Relaxed surfaces of Nb9Cr3S16 (C2/m)

Miller indices refer to the conventional cell with roughly a = 11.6 Å, b = 6.7 Å, c = 12.6 Å, beta = 90.1°. A slab's termination, or an adsorbate's site, needn't be the most stable one. Unless it was free, the lattice is the bulk crystal's, which may come from another functional.

A (001) slab (6 Cr, 18 Nb and 32 S atoms), relaxed in r2SCAN:
56
Lattice="6.7045 0 0 0 11.614 0 0 0 27.3998" pbc="T T F"
Cr 5.037 2.967 7.644
Cr 1.684 8.773 7.644
S 1.679 1.045 8.982
S 5.024 1.015 8.985
S 3.323 3.945 8.954
S 0.029 3.963 8.964
S 1.671 6.822 8.985
S 5.032 6.852 8.982
S 3.381 9.77 8.964
S 6.675 9.752 8.954
Nb 0.022 0.054 10.517
Nb 3.331 0.058 10.534
Nb 3.374 5.861 10.517
Nb 6.683 5.865 10.534
Nb 1.672 2.982 10.55
Nb 5.033 3.007 10.577
Nb 1.68 8.814 10.577
Nb 5.024 8.789 10.55
S 5.044 1.049 12.109
S 1.661 1.056 12.137
S 3.341 3.922 12.101
S 0.006 3.958 12.138
S 1.691 6.856 12.109
S 5.013 6.863 12.137
S 6.694 9.729 12.101
S 3.358 9.765 12.138
Cr 3.366 0 13.7
Nb 6.691 0 13.7
Cr 0.014 5.807 13.7
Nb 3.338 5.807 13.7
S 3.358 1.849 15.261
S 6.694 1.885 15.299
S 1.691 4.758 15.291
S 5.013 4.751 15.263
S 0.006 7.656 15.261
S 3.341 7.692 15.299
S 1.661 10.558 15.263
S 5.044 10.565 15.291
Nb 1.68 2.8 16.823
Nb 5.024 2.825 16.85
Nb 1.672 8.632 16.85
Nb 5.033 8.607 16.823
Nb 6.683 5.749 16.865
Nb 3.374 5.753 16.882
Nb 0.022 11.56 16.882
Nb 3.331 11.556 16.865
S 3.381 1.844 18.435
S 6.675 1.862 18.446
S 1.671 4.792 18.415
S 5.032 4.762 18.418
S 0.029 7.651 18.435
S 3.323 7.669 18.446
S 1.679 10.569 18.418
S 5.024 10.599 18.415
Cr 1.684 2.84 19.756
Cr 5.037 8.647 19.756

A (001) slab (6 Cr, 18 Nb and 32 S atoms), relaxed in r2SCAN with the first 28 atoms held:
56
Lattice="6.7045 0 0 0 11.614 0 0 0 25.8688" pbc="T T F"
Nb 0 0.065 10.487
Nb 3.351 0.059 10.515
Nb 1.663 2.971 10.543
Nb 5.043 2.97 10.543
Nb 3.353 5.872 10.487
Nb 6.704 5.866 10.515
Nb 1.691 8.777 10.543
Nb 5.015 8.778 10.543
S 1.655 1.049 12.111
S 5.047 1.047 12.109
S 0.001 3.93 12.107
S 3.354 3.922 12.071
S 1.694 6.854 12.109
S 5.007 6.856 12.111
S 0.001 9.729 12.071
S 3.353 9.737 12.107
Cr 3.354 0 13.7
Nb 6.703 0 13.7
Cr 0.001 5.807 13.7
Nb 3.351 5.807 13.7
S 0.001 1.885 15.329
S 3.353 1.877 15.293
S 1.694 4.76 15.291
S 5.007 4.758 15.288
S 0.001 7.684 15.293
S 3.354 7.692 15.329
S 1.655 10.565 15.288
S 5.047 10.567 15.291
Cr 5.047 2.901 7.539
Cr 1.695 8.708 7.539
Cr 1.66 2.906 7.555
Cr 5.013 8.713 7.555
S 1.682 1 8.943
S 5.021 1.005 8.947
S 3.357 3.951 8.902
S 6.703 3.973 8.912
S 1.669 6.812 8.947
S 5.034 6.807 8.943
S 0.004 9.758 8.902
S 3.351 9.78 8.912
Nb 1.678 2.805 16.88
Nb 5.028 2.806 16.88
Nb 0 5.769 16.886
Nb 3.352 5.767 16.906
Nb 1.675 8.613 16.88
Nb 5.031 8.612 16.88
Nb 0 11.574 16.906
Nb 3.352 11.576 16.886
S 0 1.879 18.449
S 3.353 1.867 18.431
S 1.671 4.766 18.41
S 5.034 4.767 18.41
S 0.001 7.674 18.431
S 3.352 7.686 18.449
S 1.681 10.574 18.41
S 5.023 10.573 18.41

A (001) slab (6 Cr, 18 Nb and 32 S atoms), relaxed in RPBE:
56
Lattice="6.734 0 0 0 11.7243 0 0 0 27.499" pbc="T T F"
Cr 5.057 2.998 7.67
Cr 1.69 8.86 7.67
S 5.045 1.033 8.995
S 1.687 1.061 8.995
S 0.029 4.011 8.969
S 3.337 3.991 8.96
S 1.678 6.896 8.995
S 5.054 6.923 8.995
S 3.396 9.873 8.969
S 6.704 9.854 8.96
Nb 0.024 0.063 10.542
Nb 3.391 5.926 10.542
Nb 3.343 0.066 10.561
Nb 1.677 3.013 10.57
Nb 5.056 3.044 10.599
Nb 6.71 5.928 10.561
Nb 1.689 8.906 10.599
Nb 5.044 8.875 10.57
S 5.07 1.068 12.143
S 3.353 3.973 12.129
S 1.703 6.93 12.143
S 6.72 9.835 12.129
S 1.664 1.072 12.179
S 0.008 4.006 12.162
S 5.031 6.934 12.179
S 3.375 9.868 12.162
Cr 3.403 0 13.749
Nb 6.707 0 13.749
Cr 0.036 5.862 13.749
Nb 3.34 5.862 13.749
S 3.375 1.857 15.337
S 5.031 4.79 15.32
S 0.008 7.719 15.337
S 1.664 10.652 15.32
S 6.72 1.889 15.37
S 1.703 4.794 15.356
S 3.353 7.751 15.37
S 5.07 10.656 15.356
Nb 1.689 2.818 16.9
Nb 5.044 2.849 16.929
Nb 6.71 5.796 16.938
Nb 1.677 8.711 16.929
Nb 5.056 8.68 16.9
Nb 3.343 11.658 16.938
Nb 3.391 5.799 16.957
Nb 0.024 11.661 16.957
S 3.396 1.851 18.53
S 6.704 1.871 18.539
S 1.678 4.829 18.504
S 5.054 4.801 18.504
S 0.029 7.713 18.53
S 3.337 7.733 18.539
S 1.687 10.664 18.504
S 5.045 10.691 18.504
Cr 1.69 2.865 19.829
Cr 5.057 8.727 19.829

A (001) slab with C added as an adsorbate (1 C, 6 Cr, 18 Nb and 32 S atoms, net moment 0.3 μB), relaxed in RPBE with the first 38 atoms held:
57
Lattice="6.734 0 0 0 11.7243 0 0 0 27.499" pbc="T T F"
Cr 5.057 2.998 6.42
Cr 1.69 8.86 6.42
S 5.045 1.033 7.745
S 1.687 1.061 7.745
S 0.029 4.011 7.719
S 3.337 3.991 7.71
S 1.678 6.896 7.745
S 5.054 6.923 7.745
S 3.396 9.873 7.719
S 6.704 9.854 7.71
Nb 0.024 0.063 9.292
Nb 3.343 0.066 9.311
Nb 1.677 3.013 9.32
Nb 5.056 3.044 9.349
Nb 3.391 5.926 9.292
Nb 6.71 5.928 9.311
Nb 1.689 8.906 9.349
Nb 5.044 8.875 9.32
S 1.664 1.072 10.929
S 5.07 1.068 10.893
S 0.008 4.006 10.912
S 3.353 3.973 10.879
S 1.703 6.93 10.893
S 5.031 6.934 10.929
S 6.72 9.835 10.879
S 3.375 9.868 10.912
Cr 3.403 0 12.499
Nb 6.707 0 12.499
Cr 0.036 5.862 12.499
Nb 3.34 5.862 12.499
S 3.375 1.857 14.087
S 6.72 1.889 14.12
S 1.703 4.794 14.106
S 5.031 4.79 14.07
S 0.008 7.719 14.087
S 3.353 7.751 14.12
S 1.664 10.652 14.07
S 5.07 10.656 14.106
Nb 1.694 2.798 15.667
Nb 5.055 2.842 15.686
Nb 5.008 8.683 15.667
Nb 1.593 8.845 15.735
Nb 0.005 11.662 15.717
Nb 3.328 11.656 15.684
Nb 3.507 5.67 15.774
Nb 0.026 5.829 15.839
C 1.916 6.876 16.232
S 3.422 1.825 17.281
S 6.678 1.842 17.295
S 5.13 4.743 17.344
S 1.666 10.734 17.314
S 4.996 10.695 17.251
S 1.717 4.618 17.436
S 3.168 7.639 17.352
S 6.539 7.816 17.466
Cr 1.685 2.636 18.626
Cr 4.825 8.836 18.686

A (001) slab with C added as an adsorbate (1 C, 6 Cr, 18 Nb and 32 S atoms, net moment 2.1 μB), relaxed in RPBE with the first 38 atoms held:
57
Lattice="6.734 0 0 0 11.7243 0 0 0 27.499" pbc="T T F"
Cr 5.057 2.998 6.42
Cr 1.69 8.86 6.42
S 5.045 1.033 7.745
S 1.687 1.061 7.745
S 0.029 4.011 7.719
S 3.337 3.991 7.71
S 1.678 6.896 7.745
S 5.054 6.923 7.745
S 3.396 9.873 7.719
S 6.704 9.854 7.71
Nb 0.024 0.063 9.292
Nb 3.343 0.066 9.311
Nb 1.677 3.013 9.32
Nb 5.056 3.044 9.349
Nb 3.391 5.926 9.292
Nb 6.71 5.928 9.311
Nb 1.689 8.906 9.349
Nb 5.044 8.875 9.32
S 1.664 1.072 10.929
S 5.07 1.068 10.893
S 0.008 4.006 10.912
S 3.353 3.973 10.879
S 1.703 6.93 10.893
S 5.031 6.934 10.929
S 6.72 9.835 10.879
S 3.375 9.868 10.912
Cr 3.403 0 12.499
Nb 6.707 0 12.499
Cr 0.036 5.862 12.499
Nb 3.34 5.862 12.499
S 3.375 1.857 14.087
S 6.72 1.889 14.12
S 1.703 4.794 14.106
S 5.031 4.79 14.07
S 0.008 7.719 14.087
S 3.353 7.751 14.12
S 1.664 10.652 14.07
S 5.07 10.656 14.106
Nb 1.688 2.808 15.672
Nb 5.032 2.785 15.656
Nb 3.355 5.839 15.698
Nb 6.728 5.809 15.679
Nb 1.703 8.708 15.694
Nb 5.048 8.698 15.674
Nb 0.003 11.667 15.718
Nb 3.362 11.663 15.684
S 4.97 4.728 17.196
S 1.721 4.787 17.248
S 1.693 10.674 17.241
S 5.043 10.665 17.239
S 3.361 1.844 17.256
S 6.728 1.906 17.312
S 3.396 7.749 17.339
S 0.008 7.778 17.25
Cr 6.669 4.407 18.668
Cr 5.285 6.71 18.695
C 6.367 5.519 19.875
